Relaxed structures from a DFT study of the reaction O-H* + Hf(OMe)4 → O-Hf(OMe)3* + MeOH (first ligand exchange) on hydroxylated α-Al2O3(0001), with 15.3 bridging OH per nm²

They can include metastable forms and reference structures, such as a clean host or a free molecule. Learned potentials proposed many of the starting structures, and made any amorphous part.

A molecule (C4H12HfO4), relaxed in r2SCAN+rVV10:
21
C4H12HfO4
Hf 0 0.001 -0.001
C -1.746 -0.39 2.781
O -1.009 -0.23 1.612
H -2.654 -0.971 2.589
H -1.158 -0.914 3.541
H -2.042 0.583 3.188
C -1.542 -1.54 -2.488
O -0.894 -0.885 -1.445
H -1.782 -0.84 -3.294
H -0.909 -2.333 -2.899
H -2.476 -1.994 -2.138
C 3.016 -1.294 0.399
O 1.746 -0.754 0.228
H 3.775 -0.504 0.405
H 3.253 -1.99 -0.412
H 3.081 -1.838 1.347
C 0.272 3.224 -0.693
O 0.156 1.869 -0.397
H 1.325 3.511 -0.784
H -0.23 3.458 -1.637
H -0.182 3.832 0.096

A slab (Al49C4H33HfO88), relaxed in r2SCAN+rVV10 with the first 35 atoms held:
175
Lattice="12.5758 0 0 -6.2879 10.891 0 0 0 25" pbc="T T F"
Al 0.001 0 6
Al 8.085 1.556 6
Al 3.594 3.112 6
Al -0.897 4.668 6
Al 7.187 6.224 6
Al 2.696 7.78 6
Al -1.796 9.335 6
O 11.002 0.59 6.137
O 1.299 1.069 6.137
O 3.871 1.453 6.137
O 6.511 2.146 6.137
O 9.383 2.625 6.137
O -0.621 3.009 6.137
O 2.019 3.702 6.137
O 4.892 4.181 6.137
O 7.464 4.565 6.137
O -2.472 5.258 6.137
O 0.401 5.737 6.137
O 2.972 6.121 6.137
O 5.612 6.814 6.137
O -4.091 7.293 6.137
O -1.519 7.677 6.137
O 1.121 8.369 6.137
O 3.994 8.848 6.137
O 6.565 9.233 6.137
O -3.37 9.925 6.137
O -0.498 10.404 6.137
O 2.074 10.789 6.137
Al 5.391 1.038 7.002
Al 0.899 2.594 7.002
Al 8.984 4.149 7.002
Al 4.492 5.705 7.002
Al 0.001 7.261 7.002
Al -4.491 8.817 7.002
Al 3.594 10.373 7.002
Al 2.695 0.516 7.282
Al 10.78 2.073 7.282
Al 6.291 3.631 7.281
Al 1.796 5.189 7.275
Al -2.695 6.744 7.282
Al 5.393 8.298 7.282
Al 0.898 9.856 7.281
O 4.273 0.07 8.286
O 6.786 0.561 8.28
O 9.598 0.933 8.279
O -0.215 1.619 8.284
O 2.296 2.115 8.28
O 5.105 2.49 8.283
O 7.87 3.175 8.283
O 10.386 3.666 8.282
O 0.611 4.042 8.276
O 3.379 4.732 8.272
O 5.893 5.223 8.278
O 8.703 5.596 8.282
O -1.117 6.292 8.277
O 1.397 6.786 8.272
O 4.21 7.156 8.272
O 6.976 7.842 8.279
O -3.091 8.34 8.279
O -0.288 8.716 8.281
O 2.476 9.403 8.277
O 4.994 9.894 8.276
O -4.774 10.267 8.28
Al 3.594 3.115 9.137
Al -0.9 4.671 9.143
Al 2.696 7.783 9.142
Al 8.086 1.553 9.155
Al 7.195 6.221 9.155
Al -1.802 9.337 9.16
Al 6.292 10.882 9.156
Al 5.382 1.04 9.62
Al 0.896 2.577 9.602
Al 8.983 4.147 9.622
Al 4.505 5.713 9.6
Al -0.014 7.278 9.606
Al -4.487 8.808 9.622
Al 3.591 10.371 9.612
O 2.195 3.62 10.447
O 0.211 5.63 10.438
O 2.965 6.345 10.424
O 5.814 6.698 10.448
O 3.809 8.738 10.449
O 8.36 0.127 10.461
O 11.186 0.467 10.47
O 1.106 0.955 10.473
O 3.85 1.684 10.472
O 6.688 2.038 10.475
O 9.205 2.519 10.476
O -0.599 3.216 10.488
O 4.692 4.083 10.475
O 7.462 4.78 10.472
O -2.275 5.134 10.474
O 8.317 7.177 10.475
O -1.523 7.903 10.469
O 1.302 8.259 10.469
O 6.564 9.44 10.469
O -3.188 9.813 10.477
O -0.685 10.303 10.472
Al 1.794 5.237 11.278
Al 2.685 0.515 11.42
Al 10.788 2.048 11.405
Al 6.285 3.629 11.411
Al -2.673 6.729 11.425
Al 5.391 8.267 11.413
Al 0.905 9.866 11.389
Al 8.064 1.585 11.73
Al 3.568 3.129 11.693
Al -0.903 4.652 11.713
Al 7.172 6.238 11.721
Al 2.705 7.821 11.715
Al -1.809 9.352 11.732
Al 6.253 10.849 11.727
O 4.218 7.324 12.494
O 6.933 0.453 12.609
O 9.601 1.096 12.575
O 2.345 2.084 12.553
O 5.077 2.671 12.575
O 7.648 3.099 12.636
H 1.063 3.42 12.616
O -1.99 3.515 12.627
O 0.696 4.322 12.642
O 3.16 4.697 12.634
O 5.999 5.128 12.583
H 3.961 5.262 12.614
O 8.694 5.75 12.585
O -1.291 6.164 12.562
O 1.577 6.666 12.619
H 0.69 7.075 12.642
O 6.776 7.752 12.627
O -2.928 8.214 12.625
O -0.256 8.875 12.581
O 2.269 9.329 12.615
O 5.114 9.747 12.594
O -4.769 10.443 12.583
O -2.235 10.882 12.625
H 4.788 0.623 12.681
O -0.437 1.461 12.664
H 0.423 1.898 12.705
H 8.378 3.74 12.676
H 7.525 8.369 12.657
H 3.034 9.928 12.659
H 7.313 0.178 13.447
H 4.217 7.023 13.428
H 9.766 1.341 13.485
H 2.441 2.253 13.527
H 5.212 2.859 13.504
H -1.613 3.264 13.474
H 6.254 4.92 13.484
H 8.823 6.01 13.498
H -0.924 6.249 13.48
H -2.576 7.997 13.49
H -0.111 9.158 13.486
H 5.386 9.426 13.456
H -4.585 10.681 13.492
Hf 1.859 5.267 14.532
O 2.147 3.255 14.821
O 0.012 6.105 14.766
O 3.542 6.373 14.792
H 3.419 8.417 15.088
H 0.641 1.874 15.169
C 3.674 7.498 15.635
C 1.419 2.434 15.708
H -1.745 6.68 15.664
C -0.679 6.551 15.906
H 4.71 7.583 15.986
H 2.086 1.708 16.188
H -0.292 7.515 16.258
H 0.931 3.022 16.493
O 1.765 5.324 16.521
H 3.016 7.425 16.507
H -0.592 5.842 16.732
H 3.753 5.272 17.118
C 2.757 4.917 17.418
H 2.814 3.823 17.491
H 2.545 5.309 18.42

A slab (Al49C4H33HfO88), relaxed in r2SCAN+rVV10 with the first 35 atoms held:
175
Lattice="12.5758 0 0 -6.2879 10.891 0 0 0 25" pbc="T T F"
Al 0.001 0 6
Al 8.085 1.556 6
Al 3.594 3.112 6
Al -0.897 4.668 6
Al 7.187 6.224 6
Al 2.696 7.78 6
Al -1.796 9.335 6
O 11.002 0.59 6.137
O 1.299 1.069 6.137
O 3.871 1.453 6.137
O 6.511 2.146 6.137
O 9.383 2.625 6.137
O -0.621 3.009 6.137
O 2.019 3.702 6.137
O 4.892 4.181 6.137
O 7.464 4.565 6.137
O -2.472 5.258 6.137
O 0.401 5.737 6.137
O 2.972 6.121 6.137
O 5.612 6.814 6.137
O -4.091 7.293 6.137
O -1.519 7.677 6.137
O 1.121 8.369 6.137
O 3.994 8.848 6.137
O 6.565 9.233 6.137
O -3.37 9.925 6.137
O -0.498 10.404 6.137
O 2.074 10.789 6.137
Al 5.391 1.038 7.002
Al 0.899 2.594 7.002
Al 8.984 4.149 7.002
Al 4.492 5.705 7.002
Al 0.001 7.261 7.002
Al -4.491 8.817 7.002
Al 3.594 10.373 7.002
Al 2.695 0.516 7.282
Al 10.78 2.073 7.282
Al 6.291 3.631 7.281
Al 1.797 5.189 7.276
Al -2.695 6.744 7.282
Al 5.393 8.298 7.281
Al 0.898 9.856 7.281
O 4.273 0.07 8.286
O 6.786 0.561 8.279
O 9.599 0.933 8.279
O -0.215 1.619 8.284
O 2.296 2.115 8.279
O 5.104 2.49 8.282
O 7.871 3.175 8.283
O 10.387 3.666 8.283
O 0.611 4.042 8.276
O 3.379 4.733 8.272
O 5.893 5.223 8.278
O 8.704 5.596 8.281
O -1.117 6.291 8.278
O 1.397 6.786 8.272
O 4.21 7.156 8.272
O 6.976 7.842 8.279
O -3.091 8.34 8.278
O -0.287 8.716 8.28
O 2.476 9.403 8.277
O 4.994 9.894 8.276
O -4.774 10.267 8.28
Al 3.594 3.116 9.137
Al -0.899 4.67 9.144
Al 2.697 7.784 9.142
Al 8.085 1.553 9.155
Al 7.195 6.221 9.154
Al -1.802 9.337 9.159
Al 6.292 10.882 9.156
Al 5.382 1.04 9.619
Al 0.896 2.577 9.603
Al 8.984 4.147 9.62
Al 4.505 5.713 9.6
Al -0.014 7.277 9.607
Al -4.488 8.809 9.621
Al 3.591 10.372 9.612
O 2.195 3.619 10.445
O 0.214 5.631 10.442
O 2.966 6.347 10.424
O 3.809 8.739 10.448
O 8.359 0.127 10.46
O 11.186 0.469 10.471
O 1.105 0.954 10.472
O 3.85 1.683 10.472
O 6.687 2.039 10.475
O 9.204 2.519 10.477
O -0.597 3.217 10.492
O 4.692 4.083 10.472
O 7.462 4.781 10.469
O -2.275 5.133 10.472
O 5.813 6.698 10.45
O 8.315 7.178 10.474
O -1.524 7.904 10.466
O 1.302 8.257 10.471
O 6.563 9.44 10.469
O -3.188 9.813 10.477
O -0.685 10.302 10.472
Al 1.798 5.235 11.279
Al 2.684 0.515 11.42
Al 10.787 2.049 11.406
Al 6.285 3.63 11.406
Al -2.674 6.729 11.42
Al 5.39 8.268 11.415
Al 0.905 9.865 11.389
Al 8.063 1.585 11.729
Al 3.567 3.129 11.693
Al -0.903 4.655 11.716
Al 7.17 6.239 11.721
Al 2.708 7.823 11.716
Al -1.809 9.352 11.731
Al 6.254 10.851 11.727
O 2.344 2.082 12.548
O 4.218 7.325 12.499
O 6.932 0.453 12.609
O 9.598 1.095 12.574
O 5.078 2.672 12.575
O 7.648 3.1 12.635
H 1.054 3.422 12.621
O -1.987 3.514 12.63
O 3.154 4.698 12.621
O 6.004 5.125 12.584
H 3.951 5.266 12.625
O 8.693 5.747 12.582
O -1.302 6.164 12.559
O 1.591 6.661 12.633
O 6.777 7.752 12.631
O -2.929 8.214 12.624
O -0.256 8.873 12.58
O 2.267 9.329 12.613
O 5.113 9.749 12.592
O -4.769 10.441 12.582
O -2.234 10.881 12.626
H 4.788 0.622 12.681
O -0.443 1.456 12.671
H 0.412 1.898 12.741
H 8.38 3.74 12.671
O 0.698 4.328 12.652
H 0.709 7.081 12.67
H 7.526 8.369 12.658
H 3.032 9.928 12.662
H 7.317 0.174 13.443
H 4.196 7.072 13.449
H 9.767 1.34 13.484
H 2.4 2.255 13.525
H 5.211 2.875 13.501
H -1.603 3.254 13.47
H 6.29 4.898 13.471
H 8.833 6.008 13.492
H -0.91 6.28 13.466
H -2.568 7.99 13.484
H -0.108 9.149 13.485
H 5.385 9.433 13.456
H -4.585 10.686 13.489
Hf 1.861 5.272 14.544
O 0.017 6.188 14.727
O 2.106 3.247 14.798
O 3.588 6.312 14.767
H -1.688 6.908 15.62
H 5.123 7.333 15.664
H 2.132 1.44 15.779
C -0.696 6.511 15.888
C 4.21 6.786 15.932
C 2.045 2.514 15.996
H 1.099 2.675 16.526
O 1.786 5.306 16.491
H -0.852 5.64 16.534
H -0.182 7.277 16.481
H 3.558 7.463 16.497
H 4.492 5.963 16.599
H 2.859 2.785 16.678
C 1.792 5.342 17.873
H 1.734 4.331 18.299
H 2.707 5.811 18.258
H 0.938 5.914 18.262

A slab (Al49C4H33HfO88), relaxed in r2SCAN+rVV10 with the first 35 atoms held:
175
Lattice="12.5758 0 0 -6.2879 10.891 0 0 0 25" pbc="T T F"
Al 0.001 0 6
Al 8.085 1.556 6
Al 3.594 3.112 6
Al -0.897 4.668 6
Al 7.187 6.224 6
Al 2.696 7.78 6
Al -1.796 9.335 6
O 11.002 0.59 6.137
O 1.299 1.069 6.137
O 3.871 1.453 6.137
O 6.511 2.146 6.137
O 9.383 2.625 6.137
O -0.621 3.009 6.137
O 2.019 3.702 6.137
O 4.892 4.181 6.137
O 7.464 4.565 6.137
O -2.472 5.258 6.137
O 0.401 5.737 6.137
O 2.972 6.121 6.137
O 5.612 6.814 6.137
O -4.091 7.293 6.137
O -1.519 7.677 6.137
O 1.121 8.369 6.137
O 3.994 8.848 6.137
O 6.565 9.233 6.137
O -3.37 9.925 6.137
O -0.498 10.404 6.137
O 2.074 10.789 6.137
Al 5.391 1.038 7.002
Al 0.899 2.594 7.002
Al 8.984 4.149 7.002
Al 4.492 5.705 7.002
Al 0.001 7.261 7.002
Al -4.491 8.817 7.002
Al 3.594 10.373 7.002
Al 2.694 0.516 7.282
Al 10.78 2.073 7.282
Al 6.291 3.631 7.281
Al 1.796 5.189 7.276
Al -2.695 6.744 7.282
Al 5.393 8.298 7.281
Al 0.898 9.856 7.281
O 4.272 0.07 8.285
O 6.786 0.561 8.279
O 9.598 0.933 8.279
O -0.215 1.619 8.284
O 2.295 2.114 8.279
O 5.104 2.49 8.282
O 7.871 3.175 8.283
O 10.387 3.666 8.283
O 0.611 4.042 8.276
O 3.379 4.733 8.271
O 5.894 5.224 8.278
O 8.704 5.596 8.281
O -1.116 6.291 8.279
O 1.396 6.786 8.273
O 4.211 7.156 8.271
O 6.976 7.842 8.28
O -3.091 8.339 8.278
O -0.288 8.715 8.281
O 2.476 9.403 8.277
O 4.993 9.894 8.277
O -4.775 10.266 8.28
Al 3.593 3.116 9.136
Al -0.899 4.67 9.143
Al 2.697 7.784 9.142
Al 8.085 1.553 9.155
Al 7.196 6.221 9.154
Al -1.803 9.337 9.159
Al 6.291 10.881 9.157
Al 5.381 1.04 9.619
Al 0.896 2.575 9.603
Al 8.985 4.146 9.621
Al 4.506 5.713 9.599
Al -0.013 7.277 9.607
Al -4.489 8.808 9.622
Al 3.591 10.372 9.613
O 2.195 3.619 10.442
O 0.216 5.628 10.442
O 2.967 6.349 10.421
O 8.358 0.127 10.46
O 11.185 0.469 10.472
O 1.103 0.952 10.471
O 3.849 1.683 10.473
O 6.687 2.039 10.474
O 9.204 2.519 10.477
O -0.596 3.216 10.494
O 4.694 4.081 10.469
O 7.464 4.782 10.469
O -2.273 5.134 10.473
O 5.812 6.698 10.451
O 8.316 7.177 10.475
O -1.523 7.902 10.469
O 1.3 8.259 10.471
O 3.807 8.739 10.451
O 6.562 9.439 10.47
O -3.189 9.813 10.477
O -0.686 10.303 10.47
Al 1.804 5.236 11.276
Al 2.68 0.516 11.421
Al 10.786 2.048 11.41
Al 6.286 3.631 11.404
Al -2.672 6.728 11.424
Al 5.387 8.266 11.418
Al 0.902 9.867 11.39
Al 8.062 1.586 11.73
Al 3.571 3.127 11.692
Al -0.899 4.653 11.713
Al 7.173 6.239 11.72
Al 2.701 7.824 11.718
Al -1.812 9.354 11.729
Al 6.251 10.85 11.728
O 2.342 2.085 12.542
O 4.21 7.324 12.503
O 6.931 0.456 12.61
O 9.595 1.096 12.575
O 5.081 2.671 12.575
O 7.647 3.102 12.634
H 1.058 3.411 12.594
O -1.988 3.519 12.628
O 3.164 4.697 12.606
O 6.004 5.126 12.582
H 3.96 5.268 12.608
O 8.696 5.75 12.585
O -1.282 6.168 12.559
O 1.582 6.661 12.625
H 0.684 7.045 12.64
O 6.775 7.75 12.63
O -2.929 8.213 12.623
O -0.261 8.883 12.582
O 2.264 9.331 12.617
O 5.112 9.746 12.592
O -4.771 10.443 12.584
O -2.238 10.882 12.626
H 4.785 0.624 12.68
O -0.455 1.45 12.674
H 8.38 3.74 12.673
O 0.702 4.316 12.661
H 7.522 8.37 12.66
H 3.029 9.929 12.663
H 0.389 1.901 12.778
H 7.32 0.179 13.443
H 4.189 7.055 13.447
H 9.77 1.333 13.486
H 2.347 2.261 13.519
H 5.23 2.875 13.497
H -1.622 3.272 13.481
H 6.283 4.903 13.472
H 8.822 6.015 13.496
H -0.953 6.208 13.497
H -2.569 7.996 13.485
H -0.128 9.188 13.48
H 5.377 9.434 13.46
H -4.587 10.681 13.493
Hf 1.858 5.239 14.53
O 2.058 3.218 14.814
O -0.017 6.082 14.773
O 3.56 6.285 14.781
H -1.167 7.697 15.341
H 0.582 8.003 15.327
H 3.53 1.925 15.471
C -0.186 7.244 15.547
H 5.219 7.035 15.729
C 2.714 2.547 15.867
C 4.139 6.931 15.89
H 3.717 7.936 16.022
H 2.018 1.884 16.393
O 1.86 5.329 16.516
H 3.135 3.25 16.592
H -0.135 7.033 16.619
H 3.96 6.368 16.809
H -0.081 4.776 17.012
C 0.932 4.839 17.436
H 1.205 3.834 17.783
H 0.889 5.49 18.319

A slab (Al49C4H33HfO88), relaxed in r2SCAN+rVV10 with the first 35 atoms held:
175
Lattice="12.5758 0 0 -6.2879 10.891 0 0 0 25" pbc="T T F"
Al 0.001 0 6
Al 8.085 1.556 6
Al 3.594 3.112 6
Al -0.897 4.668 6
Al 7.187 6.224 6
Al 2.696 7.78 6
Al -1.796 9.335 6
O 11.002 0.59 6.137
O 1.299 1.069 6.137
O 3.871 1.453 6.137
O 6.511 2.146 6.137
O 9.383 2.625 6.137
O -0.621 3.009 6.137
O 2.019 3.702 6.137
O 4.892 4.181 6.137
O 7.464 4.565 6.137
O -2.472 5.258 6.137
O 0.401 5.737 6.137
O 2.972 6.121 6.137
O 5.612 6.814 6.137
O -4.091 7.293 6.137
O -1.519 7.677 6.137
O 1.121 8.369 6.137
O 3.994 8.848 6.137
O 6.565 9.233 6.137
O -3.37 9.925 6.137
O -0.498 10.404 6.137
O 2.074 10.788 6.137
Al 5.39 1.038 7.002
Al 0.899 2.594 7.002
Al 8.984 4.149 7.002
Al 4.492 5.705 7.002
Al 0.001 7.261 7.002
Al -4.49 8.817 7.002
Al 3.594 10.373 7.002
Al 2.695 0.52 7.279
Al 10.78 2.075 7.283
Al 6.29 3.631 7.28
Al 1.797 5.186 7.282
Al -2.694 6.741 7.282
Al 5.392 8.298 7.28
Al 0.899 9.855 7.279
O 4.271 0.067 8.274
O 6.789 0.559 8.276
O 9.594 0.93 8.283
O -0.215 1.622 8.278
O 2.297 2.117 8.278
O 5.105 2.49 8.277
O 7.87 3.176 8.28
O 10.383 3.669 8.281
O 0.615 4.047 8.281
O 3.377 4.734 8.279
O 5.891 5.226 8.276
O 8.702 5.599 8.278
O -1.112 6.288 8.281
O 1.398 6.789 8.283
O 4.211 7.158 8.28
O 6.972 7.843 8.279
O -3.093 8.338 8.275
O -0.28 8.712 8.282
O 2.479 9.398 8.28
O 4.99 9.891 8.279
O -4.776 10.268 8.277
Al 0.001 -0.001 9.148
Al 2.702 7.78 9.144
Al -1.8 9.335 9.144
Al 8.082 1.556 9.159
Al 3.592 3.113 9.15
Al -0.896 4.667 9.157
Al 7.191 6.219 9.151
Al 5.384 1.047 9.602
Al 0.896 2.595 9.614
Al 8.985 4.142 9.616
Al 4.494 5.705 9.611
Al 0 7.262 9.616
Al -4.496 8.814 9.611
Al 3.593 10.378 9.613
O 2.96 6.34 10.446
O -0.706 10.299 10.437
O 8.351 0.091 10.471
O 11.197 0.481 10.456
O 1.118 0.964 10.463
O 3.87 1.677 10.462
O 6.698 2.031 10.46
O 9.195 2.506 10.47
O -0.617 3.234 10.47
O 2.204 3.59 10.471
O 4.709 4.075 10.464
O 7.467 4.785 10.463
O -2.284 5.143 10.469
O 0.219 5.637 10.473
O 5.806 6.699 10.46
O 8.303 7.185 10.465
O -1.523 7.897 10.457
O 1.316 8.275 10.494
O 3.797 8.751 10.484
O 6.565 9.453 10.462
O -3.192 9.809 10.468
Al 0.845 9.867 11.349
Al 2.697 0.515 11.383
Al 10.784 2.073 11.404
Al 6.298 3.622 11.382
Al 1.8 5.183 11.4
Al -2.691 6.737 11.385
Al 5.405 8.29 11.398
Al 12.562 0.021 11.712
Al 8.076 1.563 11.746
Al 3.574 3.13 11.719
Al -0.915 4.687 11.733
Al 7.169 6.241 11.723
Al 2.691 7.77 11.705
Al -1.821 9.346 11.716
O 6.936 0.42 12.547
O 9.623 1.124 12.538
O 4.241 7.3 12.51
O -0.264 8.891 12.541
H 4.82 0.612 12.612
O -0.41 1.536 12.631
O 2.452 1.995 12.611
O 5.113 2.65 12.572
O 7.655 3.089 12.629
O -2.051 3.565 12.597
O 0.628 4.219 12.582
O 3.18 4.651 12.626
O 6.048 5.104 12.614
H 3.932 5.268 12.636
O 8.71 5.769 12.57
O -1.314 6.216 12.629
O 1.566 6.677 12.618
H -0.565 6.835 12.646
O 6.773 7.764 12.628
O -2.933 8.22 12.619
O 5.127 9.786 12.578
H 3.15 9.887 12.612
O -4.766 10.431 12.567
O -2.212 10.876 12.62
H 0.34 2.154 12.66
H 8.424 3.683 12.661
H 7.524 8.381 12.658
O 2.389 9.293 12.808
H 9.845 0.867 13.441
H 2.862 1.706 13.43
H 6.47 4.809 13.425
H -2.513 7.924 13.43
H 6.946 0.188 13.484
H 5.267 2.957 13.466
H -1.754 3.247 13.452
H 0.784 4.516 13.478
H 8.87 6.044 13.472
H 1.978 6.478 13.468
H 4.288 7.38 13.467
H -0.125 9.196 13.455
H 5.418 9.538 13.458
H -4.614 10.702 13.471
O 0.491 9.876 14.92
O 3.064 7.41 14.993
O 3.716 10.731 14.986
Hf 2.4 9.281 15.082
H 11.709 0.957 15.179
H -1.464 10.379 15.287
H 3.192 5.418 15.492
C 10.91 0.542 15.802
C -0.54 10.174 15.837
C 3.449 6.403 15.899
H 4.533 6.426 16.062
H 10.404 1.366 16.317
H 6.002 0.164 16.435
H -0.712 9.335 16.519
H 5.063 10.776 16.56
H 2.953 6.532 16.867
O 2.308 9.25 17.004
C 2.202 9.36 18.385
H 1.184 9.642 18.678
H 2.889 10.123 18.769
H 2.444 8.409 18.872

A slab (Al49C3H29HfO87), relaxed in r2SCAN+rVV10 with the first 35 atoms held:
169
Lattice="12.5758 0 0 -6.2879 10.891 0 0 0 25" pbc="T T F"
Al 0.001 0 6
Al 8.085 1.556 6
Al 3.594 3.112 6
Al -0.897 4.668 6
Al 7.187 6.224 6
Al 2.696 7.78 6
Al -1.796 9.335 6
O 11.002 0.59 6.137
O 1.299 1.069 6.137
O 3.871 1.453 6.137
O 6.511 2.146 6.137
O 9.383 2.625 6.137
O -0.621 3.009 6.137
O 2.019 3.702 6.137
O 4.892 4.181 6.137
O 7.464 4.565 6.137
O -2.472 5.258 6.137
O 0.401 5.737 6.137
O 2.972 6.121 6.137
O 5.612 6.814 6.137
O -4.091 7.293 6.137
O -1.519 7.677 6.137
O 1.121 8.369 6.137
O 3.994 8.848 6.137
O 6.565 9.233 6.137
O -3.37 9.925 6.137
O -0.498 10.404 6.137
O 2.074 10.789 6.137
Al 5.391 1.038 7.002
Al 0.899 2.594 7.002
Al 8.984 4.149 7.002
Al 4.492 5.705 7.002
Al 0.001 7.261 7.002
Al -4.491 8.817 7.002
Al 3.594 10.373 7.002
Al 2.694 0.516 7.282
Al 10.779 2.073 7.282
Al 6.291 3.63 7.28
Al 1.797 5.19 7.276
Al -2.695 6.744 7.28
Al 5.391 8.298 7.282
Al 0.899 9.854 7.282
O 4.271 0.069 8.286
O 6.786 0.559 8.28
O 9.599 0.933 8.28
O -0.215 1.62 8.286
O 2.295 2.115 8.281
O 5.104 2.488 8.282
O 7.871 3.174 8.283
O 10.386 3.666 8.281
O 0.612 4.042 8.279
O 3.38 4.73 8.27
O 5.895 5.224 8.277
O 8.703 5.597 8.279
O -1.118 6.291 8.275
O 1.398 6.785 8.274
O 4.214 7.157 8.271
O 6.974 7.843 8.281
O -3.094 8.341 8.278
O -0.289 8.716 8.277
O 2.479 9.402 8.278
O 4.993 9.893 8.279
O -4.777 10.269 8.283
Al 3.594 3.116 9.134
Al -0.902 4.67 9.144
Al 8.087 1.549 9.156
Al 7.196 6.221 9.153
Al 2.702 7.785 9.158
Al -1.802 9.336 9.158
Al 6.286 10.885 9.157
Al 5.384 1.037 9.618
Al 0.895 2.585 9.605
Al 8.984 4.142 9.617
Al 4.509 5.71 9.595
Al -0.008 7.279 9.603
Al -4.496 8.813 9.618
Al 3.588 10.364 9.62
O 0.202 5.629 10.436
O 2.983 6.343 10.415
O 8.358 0.121 10.464
O 11.184 0.471 10.473
O 1.104 0.963 10.482
O 3.847 1.68 10.473
O 6.691 2.034 10.471
O 9.204 2.518 10.477
O -0.601 3.22 10.492
O 2.199 3.618 10.456
O 4.706 4.075 10.462
O 7.467 4.782 10.467
O -2.279 5.131 10.469
O 5.809 6.694 10.46
O 8.309 7.181 10.467
O -1.525 7.904 10.46
O 1.302 8.257 10.459
O 3.8 8.734 10.467
O 6.557 9.443 10.471
O -3.194 9.813 10.476
O -0.691 10.302 10.472
Al 1.798 5.261 11.275
Al 2.678 0.512 11.408
Al 10.785 2.061 11.406
Al 6.297 3.625 11.397
Al -2.677 6.735 11.39
Al 5.372 8.268 11.411
Al 0.901 9.85 11.392
Al 8.063 1.572 11.731
Al 3.587 3.125 11.685
Al -0.894 4.675 11.719
Al 7.178 6.239 11.722
Al -1.821 9.366 11.736
Al 6.242 10.853 11.728
Al 2.643 7.772 11.762
O 4.214 7.303 12.528
O 4.039 0.006 12.625
O 6.932 0.444 12.607
O 9.604 1.105 12.574
O 2.348 2.098 12.585
O 5.096 2.651 12.566
O 7.658 3.096 12.631
H 1.081 3.393 12.621
O -1.987 3.546 12.63
O 0.703 4.292 12.636
O 3.232 4.664 12.617
O 6.03 5.112 12.595
H 4.001 5.272 12.585
O 8.72 5.756 12.57
O -1.286 6.201 12.598
O 1.594 6.591 12.597
H -0.535 6.82 12.632
O 6.771 7.749 12.631
O -2.931 8.214 12.619
O -0.278 8.877 12.563
O 2.255 9.312 12.63
O 5.11 9.744 12.603
O -4.775 10.449 12.578
H 4.783 0.628 12.675
O -0.452 1.46 12.675
H 8.399 3.724 12.664
H 7.52 8.366 12.658
H 3.029 9.899 12.662
H 0.401 1.901 12.751
H 7.3 0.158 13.446
H 9.772 1.326 13.489
H 2.537 2.134 13.537
H 5.226 2.878 13.487
H -1.619 3.291 13.479
H 6.356 4.853 13.46
H 8.871 6.023 13.477
H 4.253 7.277 13.492
H -2.539 7.939 13.452
H -0.065 9.048 13.48
H 5.411 9.449 13.465
H -4.577 10.645 13.493
Hf 1.86 5.427 14.263
O 2.121 3.54 14.967
O 3.449 6.299 15.058
H -1.688 5.917 15.224
H 0.626 2.137 15.294
O 0.357 5.966 15.347
H 5.502 6.315 15.26
C 4.603 5.907 15.745
C 1.314 2.798 15.846
H 4.698 4.812 15.781
C -0.883 6.361 15.823
H -0.992 7.454 15.779
H 1.933 2.165 16.493
H 0.704 3.442 16.491
H 4.586 6.275 16.777
H -1.016 6.057 16.868
